Relaxed structures: SrAg2GeS4

Films of SrAg2GeS4 with (001) faces were cut to different thicknesses. Each has the bulk's composition, and bare surfaces. Indices refer to the conventional cell of the ordered crystal (I222). The in-plane lattice was held at the bulk's, and all atoms relaxed.

The (001) surface of SrAg2GeS4 (I222), 3.8 Å film, relaxed in HSE06:
8
Lattice="6.7948 0 0 0 6.9973 0 0 0 16.0027" pbc="T T F"
Ag 0 0 6.571
S 2.008 1.35 6.807
S 4.787 5.647 6.807
Ge 3.397 0 8.001
Sr 0 3.499 8.001
S 4.787 1.35 9.195
S 2.008 5.647 9.195
Ag 0 0 9.432

The (001) surface of SrAg2GeS4 (I222), 3.8 Å film, relaxed in PBEsol:
8
Lattice="6.7231 0 0 0 6.7859 0 0 0 16.0027" pbc="T T F"
Ag 0 0 6.616
S 1.975 1.332 6.771
S 4.748 5.454 6.771
Ge 3.362 0 8.001
Sr 0 3.393 8.001
S 4.748 1.332 9.231
S 1.975 5.454 9.231
Ag 0 0 9.387

The (001) surface of SrAg2GeS4 (I222), 3.8 Å film, relaxed in r2SCAN:
8
Lattice="6.8016 0 0 0 6.9191 0 0 0 16.0027" pbc="T T F"
Ag 0 0 6.604
S 2.012 1.344 6.795
S 4.79 5.575 6.795
Ge 3.401 0 8.001
Sr 0 3.46 8.001
S 4.79 1.344 9.208
S 2.012 5.575 9.208
Ag 0 0 9.399

The (001) surface of SrAg2GeS4 (I222), 7.6 Å film, relaxed in HSE06:
16
Lattice="6.7948 0 0 0 6.9973 0 0 0 19.8142" pbc="T T F"
Ag 0 0 6.638
S 1.979 1.327 6.659
S 4.816 5.671 6.659
Ge 3.397 0 7.736
Sr 0 3.499 8.308
S 4.636 1.335 9.086
S 2.159 5.662 9.086
Ag 0 0 9.829
Ag 3.397 3.499 9.986
S 1.238 2.163 10.728
S 5.557 4.834 10.728
Sr 3.397 0 11.506
Ge 0 3.499 12.078
S 5.377 2.172 13.155
Ag 3.397 3.499 13.176
S 1.418 4.826 13.155

The (001) surface of SrAg2GeS4 (I222), 7.6 Å film, relaxed in PBEsol:
16
Lattice="6.7231 0 0 0 6.7859 0 0 0 19.8142" pbc="T T F"
S 1.931 1.328 6.681
S 4.792 5.458 6.681
Ag 0 0 6.797
Ge 3.362 0 7.757
Sr 0 3.393 8.292
S 4.605 1.332 9.111
S 2.119 5.454 9.111
Ag 0 0 9.806
Ag 3.362 3.393 10.008
S 1.243 2.061 10.703
S 5.48 4.725 10.703
Sr 3.362 0 11.523
Ge 0 3.393 12.057
Ag 3.362 3.393 13.017
S 5.292 2.065 13.134
S 1.431 4.721 13.134

The (001) surface of SrAg2GeS4 (I222), 7.6 Å film, relaxed in r2SCAN:
16
Lattice="6.8016 0 0 0 6.9191 0 0 0 19.8142" pbc="T T F"
Ag 0 0 6.745
S 1.974 1.326 6.675
S 4.827 5.593 6.675
Ge 3.401 0 7.751
Sr 0 3.46 8.281
S 4.643 1.339 9.094
S 2.159 5.58 9.094
Ag 0 0 9.798
Ag 3.401 3.46 10.017
S 1.242 2.12 10.72
S 5.56 4.799 10.72
Sr 3.401 0 11.533
Ge 0 3.46 12.063
S 5.375 2.134 13.139
Ag 3.401 3.46 13.069
S 1.426 4.785 13.139

The (001) surface of SrAg2GeS4 (I222), 11.4 Å film, relaxed in HSE06:
24
Lattice="6.7948 0 0 0 6.9973 0 0 0 23.6258" pbc="T T F"
Ag 0 0 6.61
S 1.991 1.316 6.643
S 4.804 5.681 6.643
Ge 3.397 0 7.765
Sr 0 3.499 8.173
S 4.641 1.318 9.111
S 2.154 5.679 9.111
Ag 0 0 9.72
Ag 3.397 3.499 9.804
S 1.284 2.181 10.577
S 5.51 4.817 10.577
Sr 3.397 0 11.813
Ge 0 3.499 11.813
S 5.51 2.181 13.049
S 1.284 4.817 13.049
Ag 3.397 3.499 13.822
Ag 0 0 13.906
S 2.154 1.318 14.515
S 4.641 5.679 14.515
Sr 0 3.499 15.453
Ge 3.397 0 15.861
Ag 0 0 17.016
S 4.804 1.316 16.983
S 1.991 5.681 16.983

The (001) surface of SrAg2GeS4 (I222), 11.4 Å film, relaxed in PBEsol:
24
Lattice="6.7231 0 0 0 6.7859 0 0 0 23.6258" pbc="T T F"
S 1.944 1.315 6.672
S 4.779 5.47 6.672
Ag 0 0 6.772
Ge 3.362 0 7.793
Sr 0 3.393 8.188
S 4.614 1.313 9.146
S 2.109 5.473 9.146
Ag 0 0 9.744
Ag 3.362 3.393 9.869
S 1.299 2.071 10.581
S 5.425 4.715 10.581
Sr 3.362 0 11.813
Ge 0 3.393 11.813
S 5.425 2.071 13.045
S 1.299 4.715 13.045
Ag 3.362 3.393 13.757
Ag 0 0 13.882
S 2.109 1.313 14.48
S 4.614 5.473 14.48
Sr 0 3.393 15.437
Ge 3.362 0 15.833
Ag 0 0 16.853
S 4.779 1.315 16.953
S 1.944 5.47 16.953

The (001) surface of SrAg2GeS4 (I222), 11.4 Å film, relaxed in r2SCAN:
24
Lattice="6.8016 0 0 0 6.9191 0 0 0 23.6258" pbc="T T F"
Ag 0 0 6.716
S 1.987 1.315 6.659
S 4.815 5.604 6.659
Ge 3.401 0 7.779
Sr 0 3.46 8.161
S 4.652 1.32 9.12
S 2.15 5.599 9.12
Ag 0 0 9.72
Ag 3.401 3.46 9.859
S 1.293 2.139 10.584
S 5.509 4.781 10.584
Sr 3.401 0 11.813
Ge 0 3.46 11.813
S 5.509 2.139 13.042
S 1.293 4.781 13.042
Ag 3.401 3.46 13.767
Ag 0 0 13.906
S 2.15 1.32 14.506
S 4.652 5.599 14.506
Sr 0 3.46 15.464
Ge 3.401 0 15.847
Ag 0 0 16.91
S 4.815 1.315 16.967
S 1.987 5.604 16.967
